Relaxed crystal structures

Cu2GaAlSe2S2 (C2), relaxed in r2SCAN:
{"group": "C2", "cell": {"a": 7.698, "b": 10.79, "c": 5.456, "beta": 135.09}, "sites": [["Cu", "2a", 0, 0, 0], ["Cu", "2b", 0, 0.2789, 0.5], ["Ga", "2a", 0, 0.5126, 0], ["Al", "2b", 0, 0.771, 0.5], ["Se", "4c", 0.2444, 0.1415, 0.9976], ["S", "4c", 0.2486, 0.8893, 0.5066]]}

CuCd2GaTe4 (I-42m), relaxed in r2SCAN:
{"group": "I-42m", "cell": {"a": 6.258, "c": 12.688}, "sites": [["Cu", "2a", 0, 0, 0], ["Cd", "4d", 0, 0.5, 0.25], ["Ga", "2b", 0, 0, 0.5], ["Te", "8i", 0.2465, 0.2465, 0.1125]]}

CuGaSe2 (I-42d), relaxed in r2SCAN:
{"group": "I-42d", "cell": {"a": 5.612, "c": 11.109}, "sites": [["Cu", "4a", 0, 0, 0], ["Ga", "4b", 0, 0, 0.5], ["Se", "8d", 0.2461, 0.25, 0.125]]}

CuZn2GaTe4 (I-42m), relaxed in r2SCAN:
{"group": "I-42m", "cell": {"a": 6.077, "c": 12.101}, "sites": [["Cu", "2a", 0, 0, 0], ["Zn", "4d", 0, 0.5, 0.25], ["Ga", "2b", 0, 0, 0.5], ["Te", "8i", 0.2453, 0.2453, 0.1227]]}

Cu3Ga3Te4Se2 (C2), relaxed in r2SCAN:
{"group": "C2", "cell": {"a": 35.511, "b": 5.91, "c": 5.889, "beta": 99.24}, "sites": [["Cu", "4c", 0.0366, 0, 0.2858], ["Cu", "4c", 0.1252, 0.5127, 0.3841], ["Cu", "4c", 0.2058, 0.5191, 0.9409], ["Ga", "4c", 0.0384, 0.4978, 0.7892], ["Ga", "4c", 0.1248, 0.9951, 0.8658], ["Ga", "4c", 0.2066, 0.989, 0.4692], ["Te", "4c", 0.0812, 0.2492, 0.5646], ["Te", "4c", 0.0812, 0.7518, 0.0915], ["Te", "4c", 0.1664, 0.2617, 0.166], ["Te", "4c", 0.2498, 0.2529, 0.7634], ["Se", "2a", 0, 0.2493, 0], ["Se", "2b", 0, 0.7472, 0.5], ["Se", "4c", 0.1649, 0.7477, 0.6639]]}
